Relaxed structures from a DFT study of these cases:
- an In vacancy near the interface of amorphous HfO2 on amorphous In3GaZn2O8
- an In vacancy with added 3 H near the interface of amorphous HfO2 on amorphous In3GaZn2O8

They can include metastable forms and reference structures, such as a clean host or a free molecule. Learned potentials proposed many of the starting structures, and made any amorphous part.

A periodic cell (Ga10H3Hf40In29O160Zn20), relaxed in r2SCAN:
262
Lattice="11 0 0 0 11 0 0 0 26.6804" pbc="T T T"
O 4.345 5.739 0.324
In 1.718 9.249 0.26
O 5.062 0.004 0.513
Ga 0.835 4.073 0.744
O 3.468 8.259 0.723
O 10.505 5.386 0.911
In 9.624 1.826 0.952
Zn 5.05 1.868 1.085
O 0.396 7.781 1.125
O 7.002 5.29 1.42
Zn 6.897 7.379 1.418
O 7.411 9.645 1.475
O 8.845 7.329 1.589
In 9.606 9.38 1.787
O 0.578 2.606 1.919
O 0.693 10.21 1.901
In 1.876 0.949 1.989
O 1.937 5.045 1.979
In 4.854 9.501 1.957
In 3.65 6.501 2.103
Zn 7.207 0.411 2.256
In 8.877 5.242 2.333
O 3.566 2.147 2.432
Zn 5.918 4.108 2.44
Ga 0.722 6.444 2.401
O 9.224 0.398 2.475
O 6.425 2.266 2.495
O 9.138 3.182 2.779
O 5.38 7.602 2.757
O 3.119 10.402 2.941
Zn 3.017 3.795 3.293
O 2.104 7.331 3.288
O 4.593 5.008 3.451
O 5.776 10.703 3.536
O 10.499 5.9 3.663
In 1.522 9.238 3.697
Zn 4.229 0.841 3.853
O 10.249 9.074 3.881
Zn 7.73 2.404 3.965
In 10.987 3.378 4
O 7.874 5.601 4.228
O 0.688 1.268 4.267
In 9.938 0.117 4.504
In 5.75 6.555 4.655
In 9.221 7.357 4.651
O 1.854 3.94 4.793
O 7.996 0.664 4.943
O 7.263 8.065 4.903
In 6.625 9.926 5.315
O 3.499 1.337 5.515
O 3.819 6.894 5.65
O 7.028 3.054 5.683
O 9.774 3.651 5.658
Ga 8.061 4.617 5.835
O 1.835 9.291 5.756
In 1.533 1.124 6.239
In 2.604 5.248 6.233
O 6.269 5.438 6.336
O 4.732 9.703 6.318
O 10.632 0.036 6.511
O 9.889 7.922 6.53
Ga 3.349 8.458 6.501
Ga 4.243 0.392 6.936
Zn 5.456 3.547 6.887
In 7.618 1.404 6.959
Zn 0.294 9.175 6.963
O 7.44 10.336 7.21
O 8.74 5.317 7.449
O 5.557 1.55 7.46
O 3.8 4.227 7.548
O 0.976 5.512 7.45
In 10.545 3.957 7.685
O 2.713 0.248 7.921
O 0.841 2.233 7.928
Ga 9.117 7.065 7.918
O 9.051 2.304 8.105
Zn 6.512 5.959 8.136
O 2.918 8.008 8.242
In 10.326 0.564 8.574
O 7.515 7.566 8.754
O 0.502 9.743 8.83
O 6.315 4.075 8.867
Zn 1.382 6.782 8.882
In 7.022 9.718 9.12
Zn 2.16 1.808 9.322
O 10.362 6.996 9.258
H 4.613 7.151 9.339
Zn 5.396 1.238 9.481
In 4.302 4.431 9.6
In 2.662 9.62 9.624
O 4.916 10.307 9.619
O 7.271 1.145 9.745
O 5.226 6.468 9.672
O 9.064 10.028 9.738
In 8.002 3.314 9.785
O 10.004 4.23 9.803
O 3.978 2.404 9.886
O 2.603 5.685 10.184
Ga 10.516 8.794 10.255
O 10.441 1.208 10.528
H 2.989 6.525 10.48
O 1.28 7.998 10.598
O 2.338 0.37 10.76
Ga 9.783 5.909 10.775
In 7.024 7.142 10.985
O 1.685 2.972 11.176
O 7.945 5.306 11.153
O 6.652 9.131 11.185
In 8.556 0.546 11.283
O 9.18 7.67 11.333
In 10.627 3.037 11.608
Ga 5.053 10.019 11.604
O 3.571 8.885 11.684
O 8.494 2.705 11.793
Zn 0.775 0.368 11.861
In 3.544 1.891 11.924
O 4.092 4.141 11.981
In 2.045 4.806 12.113
O 10.893 9.659 12.065
O 5.393 0.827 12.217
O 10.878 5.234 12.15
H 4.555 7.45 12.181
O 5.312 6.9 12.557
In 1.578 8.314 12.663
Zn 8.097 4.27 12.912
In 9.254 8.78 13.128
O 8.13 10.675 13.076
O 10.825 1.502 13.153
Ga 4.928 5.158 13.228
O 2.345 6.45 13.417
O 2.625 0.99 13.584
O 6.403 4.238 13.744
O 5.232 9.836 13.709
O 1.237 3.893 13.942
O 10.819 7.544 13.862
O 7.782 7.647 14.01
Zn 5.977 8.095 14.119
Hf 6.373 0.421 14.206
O 9.273 4.65 14.397
Hf 0.1 5.652 14.382
Zn 3.399 10.36 14.357
Zn 9.775 0.712 14.672
Hf 1.188 2.023 14.698
O 2.286 8.764 14.697
O 5.241 1.965 15.049
O 4.325 5.316 14.973
O 8.073 0.463 15.403
Hf 3.125 6.984 15.395
O 0.479 10.943 15.379
Zn 8.343 6.721 15.559
O 10.437 2.421 15.676
Hf 5.855 3.933 15.731
O 4.909 7.969 15.713
O 1.542 5.845 15.952
O 2.48 2.417 16.219
O 5.844 10.787 16.171
O 7.519 2.848 16.343
O 10.058 5.997 16.252
O 3.117 10.766 16.3
Hf 9.297 3.905 16.399
O 6.96 5.495 16.361
Hf 1.379 9.752 16.658
Hf 4.354 1.262 16.82
O 7.653 7.981 17.023
Hf 5.816 8.97 17.225
Hf 7.797 0.96 17.319
O 4.706 3.438 17.31
O 2.514 7.85 17.325
O 10.812 8.322 17.38
O 0.127 4.121 17.61
Hf 0.652 6.454 17.701
O 9.482 10.712 17.655
Hf 2.006 3.346 17.906
O 8.633 4.674 18.192
O 5.947 1.308 18.3
O 9.233 2.095 18.269
Hf 7.085 6.043 18.334
Hf 9.045 8.836 18.324
O 5.319 7.415 18.446
O 4.492 9.924 18.545
O 7.229 10.056 18.528
O 1.297 10.687 18.468
O 3.372 1.926 18.664
O 2.193 5.184 18.756
O 0.899 2.147 19.122
Hf 10.487 0.578 19.23
O 5.989 4.841 19.342
Hf 5.242 3.028 19.426
Hf 10.037 3.691 19.433
Hf 3.596 8.163 19.362
O 10.675 5.879 19.518
O 8.354 7.211 19.478
O 1.471 7.721 19.742
O 10.012 9.505 19.995
Hf 5.912 10.73 20.047
Hf 2.508 0.685 20.064
O 6.82 2.445 20.499
O 4.514 1.056 20.72
O 9.825 1.95 20.714
O 8.698 4.518 20.725
Hf 1.522 5.783 20.659
O 3.62 6.613 20.675
O 2.722 9.712 20.727
O 5.107 9.071 20.93
O 0.648 0.193 21.001
O 0.476 4.001 21.048
O 4.288 3.707 21.132
Hf 9.29 6.36 21.138
Hf 0.704 9.086 21.19
O 7.346 10.691 21.397
O 2.301 1.936 21.702
O 0.095 6.986 21.894
Hf 7.486 3.484 21.991
Hf 0.321 2.148 22.077
O 8.022 7.622 22.088
Hf 4.398 5.501 22.212
O 6.411 5.206 22.384
O 2.259 5.637 22.548
Hf 4.145 2.156 22.64
Hf 3.91 9.139 22.584
Hf 8.205 9.535 22.664
O 1.962 8.567 22.819
O 10.22 9.408 22.794
O 4.19 0.039 23.111
O 8.857 5.372 23.085
O 6.186 2.362 23.253
O 8.892 2.615 23.277
O 4.806 7.372 23.282
O 4.034 4.056 23.621
O 0.606 0.67 23.725
O 0.434 3.248 23.817
Hf 7.256 6.591 23.801
Hf 1.346 6.874 23.828
O 7.273 8.652 24.266
O 8.614 10.922 24.258
Hf 9.724 4.203 24.538
O 3.209 1.84 24.554
Hf 7.521 1.706 24.678
Hf 10.507 10.249 24.689
O 6.13 0.189 24.921
O 10.928 5.907 24.907
O 3.741 9.202 24.858
O 5.755 5.787 24.995
O 2.798 6.305 25.057
O 0.581 8.503 25.24
Hf 4.123 0.123 25.256
Hf 1.174 1.892 25.269
O 8.049 3.505 25.497
O 8.397 6.267 25.496
Hf 3.86 4.311 25.592
Hf 4.484 7.38 25.584
Hf 7.277 9.889 26.075
O 10.842 0.563 26.203
O 10.6 3.12 26.201
O 9.285 9.145 26.219
O 2.171 3.505 26.285
Zn 6.758 4.682 26.296
O 5.289 3.139 26.353
Hf 10.025 7.107 26.354
O 2.384 0.311 26.511
O 7.926 0.957 26.644
O 6.038 8.285 26.557

A periodic cell (Ga10H3Hf40In29O160Zn20), relaxed in r2SCAN:
262
Lattice="11 0 0 0 11 0 0 0 26.6804" pbc="T T T"
O 4.346 5.74 0.324
In 1.721 9.252 0.259
O 5.062 0.006 0.513
Ga 0.839 4.077 0.742
O 3.469 8.26 0.725
In 9.626 1.831 0.95
O 10.509 5.39 0.912
Zn 5.049 1.871 1.08
O 0.397 7.786 1.126
O 7.004 5.295 1.42
Zn 6.901 7.384 1.416
O 7.413 9.645 1.473
O 8.849 7.332 1.591
In 9.607 9.382 1.788
O 0.576 2.611 1.916
O 0.694 10.213 1.901
In 1.875 0.954 1.989
O 1.939 5.043 1.984
In 4.857 9.502 1.955
In 3.654 6.502 2.103
Zn 7.208 0.416 2.243
In 8.879 5.247 2.333
O 3.565 2.154 2.426
Zn 5.916 4.108 2.43
Ga 0.725 6.447 2.399
O 9.225 0.401 2.472
O 6.42 2.267 2.5
O 9.136 3.186 2.781
O 5.383 7.603 2.756
O 3.123 10.406 2.938
Zn 3.02 3.797 3.298
O 2.108 7.332 3.288
O 4.598 5.009 3.451
O 5.783 10.706 3.533
O 10.507 5.9 3.664
In 1.528 9.24 3.693
Zn 4.239 0.849 3.837
O 10.254 9.08 3.886
Zn 7.726 2.406 3.968
In 10.988 3.395 3.992
O 7.886 5.606 4.233
O 0.692 1.282 4.256
In 9.945 0.129 4.497
In 5.764 6.554 4.65
In 9.228 7.361 4.658
O 1.86 3.927 4.806
O 7.269 8.071 4.898
O 8.003 0.668 4.95
In 6.633 9.932 5.312
O 3.502 1.349 5.498
O 7.045 3.06 5.692
O 9.792 3.667 5.663
O 3.833 6.889 5.652
Ga 8.077 4.624 5.843
O 1.842 9.278 5.751
In 1.538 1.178 6.226
In 2.614 5.247 6.236
O 6.284 5.444 6.337
O 4.734 9.71 6.314
O 10.651 0.06 6.502
O 9.888 7.929 6.54
Ga 3.358 8.454 6.488
Ga 4.247 0.404 6.912
Zn 5.471 3.562 6.894
Zn 0.29 9.189 6.939
In 7.628 1.407 6.97
O 7.441 10.337 7.211
O 5.561 1.554 7.448
O 8.759 5.329 7.457
O 0.992 5.537 7.454
O 3.804 4.221 7.552
In 10.562 3.979 7.688
O 2.721 0.275 7.91
O 0.86 2.256 7.932
Ga 9.137 7.072 7.941
O 9.067 2.32 8.102
Zn 6.516 5.979 8.135
O 2.939 8.02 8.243
In 10.343 0.583 8.563
O 7.532 7.563 8.773
O 0.508 9.75 8.808
O 6.321 4.086 8.865
Zn 1.402 6.8 8.896
In 7.051 9.703 9.119
H 4.567 7.148 9.248
Zn 2.163 1.841 9.349
O 10.399 7.025 9.279
Zn 5.41 1.252 9.46
In 2.643 9.685 9.536
In 4.307 4.439 9.608
O 5.192 6.488 9.609
O 4.913 10.317 9.646
O 7.283 1.149 9.725
O 9.089 10.048 9.726
In 8.018 3.342 9.778
O 10.028 4.253 9.799
O 3.991 2.406 9.888
O 2.594 5.697 10.195
Ga 10.519 8.814 10.257
O 10.486 1.218 10.517
H 3.02 6.514 10.496
O 1.332 8.091 10.633
O 2.374 0.349 10.782
Ga 9.776 5.923 10.79
In 6.953 7.117 11.037
O 7.956 5.297 11.144
O 1.708 2.978 11.175
O 6.701 9.158 11.178
In 8.584 0.572 11.265
O 9.164 7.676 11.336
In 10.651 3.054 11.603
Ga 5.159 10.11 11.6
O 8.526 2.71 11.768
O 3.634 8.941 11.754
Zn 0.798 0.373 11.869
In 3.572 1.923 11.941
O 4.114 4.149 11.979
H 4.084 8.089 11.952
In 2.077 4.809 12.138
O 10.895 5.249 12.149
O 10.842 9.688 12.077
O 5.43 0.887 12.222
O 5.415 6.853 12.527
In 1.427 8.307 12.728
Zn 8.103 4.253 12.907
O 10.829 1.507 13.144
In 9.183 8.809 13.118
O 8.127 10.737 13.066
Ga 5.038 5.187 13.179
O 2.28 6.468 13.426
O 2.627 0.99 13.574
O 6.414 4.123 13.738
O 5.25 9.864 13.691
O 1.235 3.887 13.939
O 10.743 7.545 13.885
Zn 5.898 8.036 14.031
O 7.76 7.753 14.102
Hf 6.385 0.438 14.23
O 9.275 4.644 14.389
Hf 0.093 5.645 14.382
Zn 3.412 10.363 14.359
Zn 9.77 0.713 14.659
Hf 1.184 2.013 14.701
O 2.276 8.771 14.671
O 4.346 5.325 14.926
O 5.216 1.955 15.062
O 8.085 0.43 15.42
Hf 3.126 6.973 15.368
O 0.478 10.943 15.373
Zn 8.351 6.741 15.565
O 10.426 2.421 15.667
Hf 5.838 3.93 15.717
O 4.889 7.986 15.688
O 1.544 5.838 15.947
O 2.47 2.409 16.224
O 5.844 10.79 16.18
O 7.508 2.83 16.339
O 6.973 5.477 16.346
O 10.054 5.989 16.253
O 3.112 10.758 16.297
Hf 9.279 3.899 16.395
Hf 1.373 9.751 16.662
Hf 4.348 1.255 16.829
O 7.642 7.96 17.052
Hf 5.812 8.957 17.203
Hf 7.795 0.952 17.328
O 4.697 3.433 17.309
O 2.501 7.853 17.307
O 10.803 8.318 17.381
O 0.122 4.113 17.607
Hf 0.65 6.453 17.695
O 9.485 10.706 17.666
Hf 2.002 3.344 17.907
O 8.628 4.668 18.194
O 5.944 1.304 18.308
O 9.23 2.091 18.273
Hf 7.086 6.039 18.323
Hf 9.039 8.833 18.332
O 5.304 7.406 18.426
O 4.492 9.917 18.535
O 7.227 10.053 18.523
O 1.294 10.684 18.469
O 3.368 1.926 18.67
O 2.19 5.184 18.753
O 0.895 2.145 19.126
Hf 10.485 0.576 19.235
O 5.981 4.845 19.334
Hf 5.24 3.03 19.423
Hf 10.037 3.688 19.431
Hf 3.595 8.161 19.352
O 10.675 5.878 19.515
O 8.348 7.202 19.485
O 1.471 7.721 19.738
O 10.008 9.499 20.004
Hf 5.907 10.723 20.038
Hf 2.506 0.685 20.069
O 6.818 2.453 20.501
O 4.514 1.051 20.722
O 9.823 1.949 20.717
O 8.702 4.516 20.727
Hf 1.522 5.783 20.655
O 3.618 6.611 20.671
O 2.721 9.711 20.725
O 5.102 9.062 20.921
O 0.646 0.192 21.004
O 0.477 4 21.047
O 4.285 3.706 21.13
Hf 9.29 6.359 21.137
Hf 0.705 9.084 21.189
O 7.341 10.686 21.391
O 2.301 1.935 21.706
O 0.096 6.987 21.893
Hf 7.487 3.487 21.992
Hf 0.321 2.15 22.077
O 8.026 7.623 22.091
Hf 4.398 5.5 22.207
O 6.41 5.209 22.382
O 2.26 5.637 22.546
Hf 4.148 2.155 22.638
Hf 3.91 9.138 22.578
Hf 8.207 9.538 22.661
O 1.963 8.567 22.819
O 10.221 9.41 22.797
O 4.193 0.036 23.111
O 8.855 5.373 23.087
O 6.188 2.363 23.256
O 8.893 2.615 23.28
O 4.805 7.373 23.28
O 4.036 4.057 23.618
O 0.607 0.672 23.727
O 0.437 3.25 23.816
Hf 7.256 6.594 23.799
Hf 1.348 6.873 23.825
O 7.273 8.656 24.264
O 8.614 10.924 24.259
Hf 9.726 4.203 24.537
O 3.212 1.84 24.553
Hf 7.522 1.709 24.68
Hf 10.507 10.251 24.689
O 6.131 0.191 24.923
O 10.928 5.909 24.906
O 3.739 9.202 24.859
O 5.756 5.789 24.994
O 2.799 6.305 25.056
O 0.582 8.504 25.24
Hf 4.124 0.122 25.254
Hf 1.176 1.893 25.268
O 8.053 3.507 25.501
O 8.396 6.274 25.498
Hf 3.864 4.312 25.589
Hf 4.483 7.381 25.583
Hf 7.279 9.888 26.072
O 10.843 0.567 26.203
O 10.603 3.124 26.2
O 9.287 9.147 26.219
O 2.175 3.507 26.284
Zn 6.764 4.69 26.294
O 5.295 3.144 26.353
Hf 10.027 7.11 26.352
O 2.384 0.314 26.51
O 7.924 0.96 26.649
O 6.038 8.287 26.555

A periodic cell (Ga10H3Hf40In29O160Zn20), relaxed in r2SCAN:
262
Lattice="11 0 0 0 11 0 0 0 26.6804" pbc="T T T"
In 1.713 9.232 0.244
O 4.34 5.729 0.323
O 5.053 0.001 0.501
Ga 0.825 4.069 0.734
O 3.46 8.247 0.718
In 9.615 1.822 0.949
O 10.497 5.383 0.917
Zn 5.054 1.865 1.058
O 0.39 7.777 1.124
O 6.991 5.287 1.417
Zn 6.891 7.372 1.401
O 7.396 9.639 1.466
O 8.838 7.326 1.582
In 9.58 9.381 1.786
In 1.868 0.942 1.928
O 0.561 2.598 1.909
In 4.853 9.489 1.934
O 0.665 10.214 1.873
O 1.926 5.039 1.973
In 3.639 6.496 2.099
Zn 7.193 0.419 2.222
In 8.864 5.245 2.333
O 3.549 2.144 2.376
Zn 5.898 4.1 2.419
Ga 0.708 6.436 2.395
O 9.199 0.398 2.487
O 6.392 2.257 2.518
O 5.377 7.593 2.746
O 9.104 3.178 2.772
O 3.104 10.4 2.895
Zn 3 3.776 3.252
O 2.088 7.328 3.283
O 4.576 4.994 3.442
O 5.768 10.698 3.516
In 1.494 9.245 3.646
O 10.491 5.895 3.667
Zn 4.224 0.849 3.784
O 10.227 9.074 3.881
Zn 7.703 2.396 3.988
In 10.948 3.373 3.975
O 7.871 5.602 4.233
O 0.629 1.272 4.266
In 9.906 0.108 4.522
In 5.769 6.546 4.628
In 9.229 7.352 4.677
O 1.834 3.874 4.76
O 7.271 8.072 4.893
O 7.974 0.664 4.992
In 6.61 9.925 5.294
O 3.462 1.359 5.432
O 9.741 3.637 5.643
O 3.819 6.874 5.585
O 7.004 3.061 5.712
O 1.805 9.306 5.695
Ga 8.048 4.622 5.847
In 2.595 5.226 6.141
In 1.504 1.212 6.202
O 6.282 5.471 6.339
O 4.692 9.702 6.269
Ga 3.315 8.441 6.385
O 10.639 0.041 6.532
O 9.896 7.936 6.559
Ga 4.209 0.411 6.825
Zn 5.445 3.587 6.907
In 7.554 1.405 7.014
Zn 0.313 9.182 6.955
O 7.331 10.332 7.229
O 0.905 5.512 7.28
O 5.484 1.552 7.449
O 3.757 4.23 7.499
O 8.767 5.333 7.455
In 10.518 3.956 7.663
O 2.691 0.297 7.843
O 0.825 2.254 7.939
Ga 9.188 7.052 7.963
O 9.018 2.331 8.104
Zn 6.488 6.024 8.134
O 2.798 8.038 8.109
In 10.303 0.608 8.553
Zn 1.473 6.615 8.759
O 7.576 7.551 8.78
O 6.262 4.129 8.852
O 0.449 9.715 8.878
In 6.948 9.645 9.111
O 10.505 7.078 9.322
Zn 5.303 1.216 9.448
Zn 2.095 1.961 9.407
In 2.618 9.751 9.36
H 4.519 7.158 9.46
In 4.207 4.511 9.577
O 5.221 6.513 9.642
O 7.184 1.221 9.694
O 8.972 10.104 9.681
O 4.798 10.268 9.739
In 7.963 3.397 9.775
O 10.001 4.278 9.785
O 3.952 2.439 9.903
O 2.522 5.657 10.094
Ga 10.312 8.861 10.195
O 10.383 1.238 10.506
H 2.439 7.287 10.632
O 2.283 0.35 10.732
O 1.884 8.099 10.731
Ga 9.76 5.934 10.786
O 7.95 5.306 11.148
In 6.894 7.095 11.089
In 8.447 0.634 11.236
O 1.661 2.971 11.183
O 6.639 9.147 11.171
O 9.103 7.698 11.294
In 10.62 3.076 11.629
Ga 5.16 10.116 11.73
Zn 0.673 0.377 11.78
O 8.496 2.744 11.769
H 2.87 10.374 11.76
O 10.926 9.559 11.907
In 3.618 2.022 11.979
O 4.079 4.172 11.999
In 2.059 4.904 11.998
O 10.879 5.294 12.137
O 5.482 0.918 12.255
O 3.359 9.678 12.301
O 5.442 6.832 12.595
In 1.509 8.352 12.829
Zn 8.088 4.288 12.927
O 8.197 10.726 13.036
O 10.852 1.488 13.133
In 9.214 8.812 13.1
Ga 5.013 5.18 13.207
O 2.26 6.463 13.463
O 2.699 1.112 13.594
O 6.396 4.096 13.733
O 5.42 9.849 13.748
O 1.234 3.922 13.881
O 10.772 7.59 13.878
O 7.813 7.715 14.072
Zn 5.944 7.992 14.077
Hf 6.45 0.461 14.258
Zn 3.444 10.376 14.305
O 9.301 4.66 14.375
Hf 0.135 5.666 14.373
Zn 9.832 0.725 14.685
Hf 1.231 2.074 14.666
O 2.276 8.746 14.798
O 4.36 5.309 14.966
O 5.235 1.95 15.081
O 8.147 0.411 15.414
Hf 3.152 6.951 15.419
O 0.532 10.946 15.351
Zn 8.385 6.739 15.562
O 10.458 2.439 15.651
Hf 5.861 3.918 15.723
O 4.914 7.981 15.714
O 1.563 5.816 15.97
O 2.481 2.421 16.226
O 10.084 5.99 16.248
O 5.918 10.82 16.221
O 7.539 2.812 16.322
O 7.007 5.468 16.337
O 3.168 10.755 16.263
Hf 9.301 3.904 16.384
Hf 1.415 9.752 16.635
Hf 4.375 1.252 16.838
O 7.665 7.962 17.041
Hf 5.836 8.965 17.215
Hf 7.813 0.934 17.325
O 4.727 3.428 17.319
O 2.551 7.814 17.361
O 10.842 8.316 17.374
O 0.129 4.107 17.615
Hf 0.667 6.445 17.708
O 9.511 10.695 17.653
Hf 2.008 3.336 17.914
O 8.641 4.656 18.189
O 5.969 1.305 18.327
O 9.245 2.074 18.275
Hf 7.103 6.036 18.318
Hf 9.069 8.824 18.321
O 5.338 7.412 18.441
O 4.508 9.919 18.542
O 7.257 10.046 18.539
O 1.331 10.686 18.461
O 3.383 1.923 18.671
O 2.2 5.171 18.767
O 0.908 2.137 19.131
Hf 10.507 0.563 19.228
O 6.001 4.845 19.336
Hf 3.603 8.15 19.341
Hf 5.255 3.03 19.425
Hf 10.04 3.675 19.43
O 10.682 5.869 19.519
O 8.367 7.196 19.475
O 1.47 7.71 19.748
O 10.027 9.492 19.996
Hf 5.932 10.728 20.047
Hf 2.526 0.671 20.062
O 6.828 2.454 20.512
O 4.528 1.048 20.726
O 9.836 1.932 20.715
O 8.709 4.508 20.727
Hf 1.526 5.773 20.659
O 3.625 6.613 20.673
O 2.738 9.693 20.723
O 5.134 9.074 20.94
O 0.666 0.179 21
O 0.481 3.991 21.048
O 4.291 3.705 21.129
Hf 9.294 6.352 21.133
Hf 0.716 9.075 21.19
O 7.368 10.705 21.397
O 2.311 1.928 21.699
O 0.095 6.976 21.902
Hf 7.492 3.49 21.998
Hf 0.333 2.14 22.067
O 8.028 7.618 22.086
Hf 4.399 5.496 22.205
O 6.41 5.209 22.38
O 2.263 5.631 22.548
Hf 4.151 2.153 22.634
Hf 3.918 9.131 22.571
Hf 8.208 9.532 22.658
O 1.967 8.557 22.819
O 10.221 9.407 22.795
O 4.188 0.031 23.108
O 8.849 5.364 23.086
O 6.188 2.364 23.259
O 8.89 2.608 23.284
O 4.809 7.365 23.284
O 4.035 4.053 23.616
O 0.608 0.663 23.721
O 0.434 3.243 23.81
Hf 7.251 6.591 23.793
Hf 1.342 6.866 23.821
O 7.269 8.65 24.261
O 8.609 10.917 24.263
Hf 9.723 4.196 24.534
O 3.21 1.839 24.551
Hf 7.517 1.705 24.678
Hf 10.503 10.248 24.685
O 6.127 0.185 24.915
O 10.924 5.901 24.909
O 3.736 9.193 24.856
O 5.753 5.782 24.993
O 2.792 6.295 25.056
Hf 4.119 0.114 25.241
O 0.572 8.495 25.234
Hf 1.169 1.893 25.256
O 8.054 3.499 25.506
O 8.388 6.27 25.495
Hf 3.858 4.303 25.586
Hf 4.477 7.37 25.574
Hf 7.272 9.881 26.062
O 10.832 0.573 26.196
O 10.598 3.121 26.196
O 9.281 9.144 26.219
O 5.299 3.14 26.341
O 2.172 3.494 26.288
Zn 6.762 4.685 26.288
Hf 10.018 7.105 26.349
O 2.371 0.294 26.49
O 6.027 8.283 26.55
O 7.909 0.954 26.656
